Relaxed structures: Sr2CdSb2

Films of Sr2CdSb2 with (100) faces were cut to different thicknesses. Each has the bulk's composition, and bare surfaces. Indices refer to the conventional cell of the ordered crystal (Cmc21). The in-plane lattice was held at the bulk's, and all atoms relaxed.

The (100) surface of Sr2CdSb2 (Cmc21), 4.7 Å film, relaxed in HSE06:
20
Lattice="7.971 0 0 0 17.9379 0 0 0 15.3665" pbc="T T F"
Sb 5.698 1.261 6.364
Sb 6.187 6.317 6.351
Sb 2.202 11.621 6.351
Sb 1.713 16.677 6.364
Cd 2.797 1.362 6.468
Cd 6.782 16.576 6.468
Sr 3.931 8.513 6.653
Sr 7.917 9.425 6.653
Sr 1.016 5.119 7.323
Sr 5.001 12.818 7.323
Sr 5.001 3.849 8.044
Sr 1.016 14.088 8.044
Sr 7.917 0.456 8.713
Sr 3.931 17.482 8.713
Cd 6.782 7.607 8.898
Cd 2.797 10.331 8.898
Sb 2.202 2.652 9.016
Sb 1.713 7.708 9.002
Sb 5.698 10.23 9.002
Sb 6.187 15.286 9.016

The (100) surface of Sr2CdSb2 (Cmc21), 4.7 Å film, relaxed in PBEsol:
20
Lattice="7.7812 0 0 0 17.6968 0 0 0 15.3665" pbc="T T F"
Sb 5.99 6.127 6.197
Sb 2.099 11.57 6.197
Sr 3.837 8.397 6.453
Sr 7.728 9.3 6.453
Sb 5.592 1.262 6.575
Sb 1.701 16.435 6.575
Cd 2.719 1.375 6.713
Cd 6.609 16.322 6.713
Sr 1.025 4.977 7.149
Sr 4.915 12.72 7.149
Sr 4.915 3.872 8.218
Sr 1.025 13.825 8.218
Cd 6.609 7.473 8.654
Cd 2.719 10.223 8.654
Sb 1.701 7.587 8.791
Sb 5.592 10.11 8.791
Sr 7.728 0.452 8.914
Sr 3.837 17.245 8.914
Sb 2.099 2.721 9.17
Sb 5.99 14.976 9.17

The (100) surface of Sr2CdSb2 (Cmc21), 4.7 Å film, relaxed in r2SCAN:
20
Lattice="7.9645 0 0 0 17.9541 0 0 0 15.3665" pbc="T T F"
Sb 6.155 6.265 6.234
Sb 2.173 11.689 6.234
Sr 3.939 8.513 6.479
Sr 7.921 9.441 6.479
Sb 5.716 1.281 6.556
Sb 1.734 16.673 6.556
Cd 2.814 1.353 6.653
Cd 6.796 16.601 6.653
Sr 0.99 5.043 7.222
Sr 4.972 12.911 7.222
Sr 4.972 3.934 8.144
Sr 0.99 14.02 8.144
Cd 6.796 7.624 8.714
Cd 2.814 10.33 8.714
Sb 1.734 7.696 8.81
Sb 5.716 10.258 8.81
Sr 7.921 0.464 8.888
Sr 3.939 17.49 8.888
Sb 2.173 2.712 9.133
Sb 6.155 15.242 9.133

The (100) surface of Sr2CdSb2 (Cmc21), 7.1 Å film, relaxed in HSE06:
30
Lattice="7.971 0 0 0 17.9379 0 0 0 17.733" pbc="T T F"
Sb 6.016 6.36 6.185
Sb 2.03 11.578 6.185
Cd 3.086 1.098 6.354
Sb 5.866 1.436 6.358
Sb 1.881 16.502 6.358
Cd 7.071 16.839 6.354
Sr 0.877 4.92 6.744
Sr 3.801 8.653 6.698
Sr 7.787 9.285 6.698
Sr 4.862 13.018 6.744
Sr 0.144 0.528 8.867
Sb 2.187 2.889 8.867
Sr 5.263 3.67 8.867
Cd 6.435 7.022 8.867
Sb 1.581 7.477 8.867
Sb 5.566 10.461 8.867
Cd 2.45 10.916 8.867
Sr 1.278 14.268 8.867
Sb 6.173 15.048 8.867
Sr 4.13 17.41 8.867
Sr 0.877 4.92 10.989
Sr 3.801 8.653 11.035
Sr 7.787 9.285 11.035
Sr 4.862 13.018 10.989
Cd 3.086 1.098 11.38
Sb 5.866 1.436 11.375
Sb 1.881 16.502 11.375
Cd 7.071 16.839 11.38
Sb 6.016 6.36 11.548
Sb 2.03 11.578 11.548

The (100) surface of Sr2CdSb2 (Cmc21), 7.1 Å film, relaxed in PBEsol:
30
Lattice="7.7812 0 0 0 17.6968 0 0 0 17.733" pbc="T T F"
Sb 5.801 6.225 6.219
Sb 1.91 11.472 6.219
Cd 3.024 1.164 6.448
Sb 5.809 1.415 6.375
Sb 1.918 16.282 6.375
Cd 6.915 16.533 6.448
Sr 0.865 4.829 6.727
Sr 3.65 8.544 6.69
Sr 7.54 9.153 6.69
Sr 4.755 12.868 6.727
Sr 0.2 0.507 8.867
Sb 2.181 2.883 8.867
Sr 5.227 3.653 8.867
Cd 6.208 6.994 8.867
Sb 1.483 7.385 8.867
Sb 5.374 10.312 8.867
Cd 2.317 10.703 8.867
Sr 1.337 14.044 8.867
Sb 6.072 14.814 8.867
Sr 4.09 17.19 8.867
Sr 0.865 4.829 11.006
Sr 3.65 8.544 11.043
Sr 7.54 9.153 11.043
Sr 4.755 12.868 11.006
Cd 3.024 1.164 11.285
Cd 6.915 16.533 11.285
Sb 5.809 1.415 11.358
Sb 1.918 16.282 11.358
Sb 5.801 6.225 11.514
Sb 1.91 11.472 11.514

The (100) surface of Sr2CdSb2 (Cmc21), 7.1 Å film, relaxed in r2SCAN:
30
Lattice="7.9645 0 0 0 17.9541 0 0 0 17.733" pbc="T T F"
Sb 5.989 6.352 6.193
Sb 2.006 11.602 6.193
Cd 3.088 1.126 6.405
Sb 5.879 1.422 6.364
Sb 1.897 16.532 6.364
Cd 7.071 16.828 6.405
Sr 0.874 4.903 6.718
Sr 3.785 8.664 6.722
Sr 7.767 9.29 6.722
Sr 4.856 13.051 6.718
Sr 0.158 0.537 8.867
Sb 2.189 2.907 8.867
Sr 5.269 3.676 8.867
Cd 6.443 6.991 8.867
Sb 1.569 7.452 8.867
Sb 5.551 10.502 8.867
Cd 2.461 10.964 8.867
Sr 1.286 14.278 8.867
Sb 6.172 15.047 8.867
Sr 4.14 17.417 8.867
Sr 0.874 4.903 11.016
Sr 3.785 8.664 11.011
Sr 7.767 9.29 11.011
Sr 4.856 13.051 11.016
Cd 3.088 1.126 11.328
Cd 7.071 16.828 11.328
Sb 5.879 1.422 11.37
Sb 1.897 16.532 11.37
Sb 5.989 6.352 11.54
Sb 2.006 11.602 11.54

The (100) surface of Sr2CdSb2 (Cmc21), 9.5 Å film, relaxed in HSE06:
40
Lattice="7.971 0 0 0 17.9379 0 0 0 20.0995" pbc="T T F"
Sb 6.059 6.298 6.201
Sb 2.074 11.64 6.201
Sb 5.738 1.3 6.508
Sb 1.753 16.638 6.508
Cd 2.932 1.243 6.597
Sr 3.876 8.636 6.552
Sr 7.861 9.302 6.552
Cd 6.918 16.695 6.597
Sr 1.011 5.178 6.805
Sr 4.996 12.759 6.805
Sr 5.279 3.781 8.649
Sr 1.294 14.157 8.649
Cd 6.615 7.27 8.819
Sb 1.669 7.705 8.799
Sb 5.654 10.233 8.799
Cd 2.63 10.668 8.819
Sb 2.07 3.066 8.857
Sb 6.055 14.872 8.857
Sr 0.023 0.597 8.95
Sr 4.009 17.34 8.95
Sr 4.009 8.372 11.149
Sr 0.023 9.566 11.149
Sb 6.055 5.903 11.243
Sb 2.07 12.034 11.243
Sb 5.654 1.264 11.3
Cd 2.63 1.699 11.281
Cd 6.615 16.239 11.281
Sb 1.669 16.674 11.3
Sr 1.294 5.188 11.451
Sr 5.279 12.75 11.451
Sr 4.996 3.791 13.294
Sr 1.011 14.147 13.294
Sr 7.861 0.333 13.547
Cd 6.918 7.726 13.503
Cd 2.932 10.212 13.503
Sr 3.876 17.605 13.547
Sb 1.753 7.669 13.592
Sb 5.738 10.269 13.592
Sb 2.074 2.671 13.899
Sb 6.059 15.267 13.899

The (100) surface of Sr2CdSb2 (Cmc21), 9.5 Å film, relaxed in PBEsol:
40
Lattice="7.7812 0 0 0 17.6968 0 0 0 20.0995" pbc="T T F"
Sb 5.884 6.173 6.222
Sb 1.993 11.524 6.222
Sb 5.625 1.277 6.516
Sb 1.734 16.42 6.516
Sr 3.77 8.539 6.557
Sr 7.661 9.157 6.557
Cd 2.832 1.289 6.677
Cd 6.723 16.408 6.677
Sr 1.043 5.101 6.787
Sr 4.933 12.596 6.787
Sr 5.193 3.725 8.654
Sr 1.302 13.972 8.654
Cd 6.437 7.181 8.808
Sb 1.633 7.587 8.809
Sb 5.524 10.11 8.809
Cd 2.547 10.515 8.808
Sb 1.994 3.049 8.901
Sb 5.885 14.648 8.901
Sr 0.023 0.56 8.963
Sr 3.913 17.137 8.963
Sr 3.913 8.289 11.137
Sr 0.023 9.408 11.137
Sb 5.885 5.799 11.198
Sb 1.994 11.898 11.198
Sb 5.524 1.262 11.291
Cd 2.547 1.667 11.291
Cd 6.437 16.03 11.291
Sb 1.633 16.435 11.291
Sr 1.302 5.123 11.446
Sr 5.193 12.574 11.446
Sr 4.933 3.747 13.312
Sr 1.043 13.95 13.312
Cd 6.723 7.559 13.423
Cd 2.832 10.138 13.423
Sr 7.661 0.309 13.542
Sr 3.77 17.388 13.542
Sb 1.734 7.572 13.583
Sb 5.625 10.125 13.583
Sb 1.993 2.676 13.877
Sb 5.884 15.021 13.877

The (100) surface of Sr2CdSb2 (Cmc21), 9.5 Å film, relaxed in r2SCAN:
40
Lattice="7.9645 0 0 0 17.9541 0 0 0 20.0995" pbc="T T F"
Sb 6.043 6.289 6.202
Sb 2.061 11.665 6.202
Sb 5.737 1.289 6.512
Sb 1.755 16.665 6.512
Cd 2.929 1.257 6.635
Sr 3.87 8.646 6.551
Sr 7.852 9.308 6.551
Cd 6.912 16.697 6.635
Sr 1.024 5.169 6.784
Sr 5.006 12.785 6.784
Sr 5.277 3.784 8.64
Sr 1.294 14.17 8.64
Cd 6.612 7.274 8.808
Sb 1.669 7.701 8.792
Sb 5.651 10.253 8.792
Cd 2.63 10.68 8.808
Sb 2.057 3.076 8.873
Sb 6.039 14.879 8.873
Sr 0.025 0.594 8.964
Sr 4.007 17.36 8.964
Sr 4.007 8.383 11.136
Sr 0.025 9.571 11.136
Sb 6.039 5.901 11.226
Sb 2.057 12.053 11.226
Sb 5.651 1.276 11.308
Cd 2.63 1.703 11.292
Cd 6.612 16.251 11.292
Sb 1.669 16.678 11.308
Sr 1.294 5.193 11.46
Sr 5.277 12.761 11.46
Sr 5.006 3.808 13.316
Sr 1.024 14.146 13.316
Sr 7.852 0.331 13.549
Cd 6.912 7.72 13.464
Cd 2.929 10.234 13.464
Sr 3.87 17.624 13.549
Sb 1.755 7.688 13.588
Sb 5.737 10.266 13.588
Sb 2.061 2.688 13.898
Sb 6.043 15.266 13.898
